Relaxed structures from a DFT study of N on O's site next to a vacancy of O in Si2N2O (Cmc21)

They can include metastable forms, forms that only their symmetry keeps from distorting, and reference structures, such as a clean host or a free molecule. Many lattices were held, and may come from another functional. Learned potentials proposed many of the starting structures, and made any amorphous part.

A supercell with the defect (65 N, 30 O and 64 Si atoms, net moment 1 μB), relaxed in HSE06:
159
Lattice="4.4423 8.2515 -9.7118 -4.4423 -8.2515 -9.7118 -13.327 -2.7505 0" pbc="T T T"
N -1.953 -0.67 -18.665
Si -11.747 -3.584 -16.999
Si -10.472 -0.825 -16.999
Si -7.32 -0.824 -16.997
Si -1.567 -0.83 -16.996
O -13.321 -3.911 -16.763
O -8.896 -1.129 -16.753
N -11.379 -2.076 -16.241
N -6.406 -2.071 -16.237
N -2.492 -2.067 -16.236
N -6.945 0.684 -16.244
N -1.93 0.68 -16.24
Si -10.456 -4.679 -14.565
Si -7.301 -4.681 -14.567
Si -11.746 -1.927 -14.568
Si -6.024 -1.92 -14.567
Si -2.874 -1.921 -14.565
Si -10.474 0.833 -14.576
Si -7.32 0.834 -14.572
Si -1.564 0.821 -14.564
O -8.878 -4.381 -14.328
O -4.449 -1.597 -14.332
O 0.008 1.14 -14.321
O -8.896 1.157 -14.348
N -10.858 -6.179 -13.807
N -11.366 -3.429 -13.807
N -6.396 -3.427 -13.809
N -2.51 -3.433 -13.809
N -10.834 -0.675 -13.816
N -6.946 -0.674 -13.815
N -1.942 -0.686 -13.808
N -6.391 2.067 -13.808
N -2.481 2.065 -13.806
Si -10.498 -6.325 -12.131
Si -7.263 -6.327 -12.133
Si -11.735 -3.575 -12.13
Si -6.039 -3.57 -12.13
Si -2.887 -3.58 -12.137
Si -10.463 -0.813 -12.145
Si -7.317 -0.812 -12.144
Si -1.56 -0.839 -12.136
Si -6.003 1.923 -12.138
Si -2.853 1.916 -12.135
Si -1.577 4.679 -12.139
Si 1.57 4.685 -12.14
O -13.31 -3.922 -11.897
O -4.463 -3.905 -11.89
O -8.89 -1.127 -11.895
O -4.428 1.592 -11.899
O -0.003 4.37 -11.891
N -8.88 -6.574 -11.693
N -15.272 -7.566 -11.385
N -11.417 -7.572 -11.388
N -10.777 -4.797 -11.378
N -6.988 -4.798 -11.379
N -11.369 -2.063 -11.388
N -6.416 -2.063 -11.388
N -2.517 -2.065 -11.387
N -10.839 0.691 -11.387
N -6.935 0.69 -11.384
N -1.916 0.679 -11.384
N -6.367 3.437 -11.385
N -2.488 3.429 -11.384
N 1.949 6.191 -11.383
Si -16.211 -10.166 -9.708
Si -14.882 -7.418 -9.713
Si -11.729 -7.403 -9.702
Si -6.035 -7.402 -9.699
Si -10.191 -4.697 -9.73
Si -7.574 -4.698 -9.73
Si -11.687 -1.959 -9.706
Si -6.092 -1.954 -9.708
Si -2.908 -1.94 -9.714
Si -10.463 0.841 -9.715
Si -7.315 0.841 -9.714
Si -1.546 0.802 -9.709
Si -6.005 3.582 -9.71
Si -2.851 3.572 -9.71
Si -1.579 6.335 -9.712
Si 1.572 6.339 -9.712
O -13.308 -7.086 -9.457
O -4.501 -1.719 -9.455
O -8.889 1.166 -9.482
O -4.428 3.875 -9.458
O -0.004 6.657 -9.482
O -4.457 -7.086 -9.439
O 0.047 1.005 -9.439
N -15.271 -8.928 -8.963
N -11.379 -8.924 -8.954
N -10.752 -6.18 -8.962
N -7.011 -6.179 -8.96
N -11.155 -3.433 -8.956
N -6.614 -3.43 -8.955
N -2.483 -3.433 -8.963
N -10.833 -0.666 -8.958
N -6.95 -0.666 -8.957
N -2.006 -0.685 -8.96
N -6.39 2.076 -8.955
N -2.439 2.071 -8.957
N -6.932 4.826 -8.96
N -1.948 4.828 -8.955
N 1.945 4.832 -8.955
Si -10.443 -6.34 -7.277
Si -7.316 -6.341 -7.274
Si -11.693 -3.592 -7.321
Si -6.084 -3.583 -7.317
Si -2.896 -3.58 -7.303
Si -10.465 -0.821 -7.286
Si -7.317 -0.819 -7.285
Si -1.556 -0.847 -7.307
Si -6.001 1.922 -7.287
Si -2.843 1.912 -7.29
Si -1.579 4.677 -7.283
Si 1.57 4.681 -7.284
O -13.288 -3.905 -7.168
O -4.489 -3.873 -7.145
O -4.424 1.596 -7.068
O -8.88 -6.672 -6.991
O -8.891 -1.129 -7.041
O -0.004 4.367 -7.044
N -15.32 -7.577 -6.529
N -10.811 -4.831 -6.522
N -6.951 -4.832 -6.519
N -11.368 -2.081 -6.537
N -6.414 -2.076 -6.533
N -2.479 -2.083 -6.532
N -10.848 0.681 -6.527
N -6.925 0.682 -6.526
N -1.926 0.661 -6.535
N -6.378 3.429 -6.528
N -2.484 3.421 -6.527
Si -11.742 -1.934 -4.866
Si -6.022 -1.924 -4.865
Si -2.869 -1.921 -4.864
Si -10.472 0.827 -4.856
Si -7.32 0.826 -4.86
Si -1.56 0.817 -4.863
Si -10.448 -4.679 -4.85
Si -7.306 -4.68 -4.847
O -8.877 -4.363 -4.594
O -4.445 -1.596 -4.641
O -8.896 1.143 -4.627
O 0.012 1.127 -4.623
N -11.364 -3.433 -4.099
N -6.386 -3.431 -4.101
N -2.506 -3.427 -4.101
N -10.842 -0.681 -4.102
N -6.945 -0.683 -4.101
N -1.944 -0.685 -4.1
N -2.461 2.068 -4.1
Si -11.744 -3.581 -2.428
Si -10.474 -0.828 -2.429
Si -7.333 -0.833 -2.431
Si -1.554 -0.835 -2.43
O -13.313 -3.932 -2.2
O -8.903 -1.166 -2.193
N -11.404 -2.065 -1.671
N -6.402 -2.066 -1.671
N -1.899 0.681 -1.675
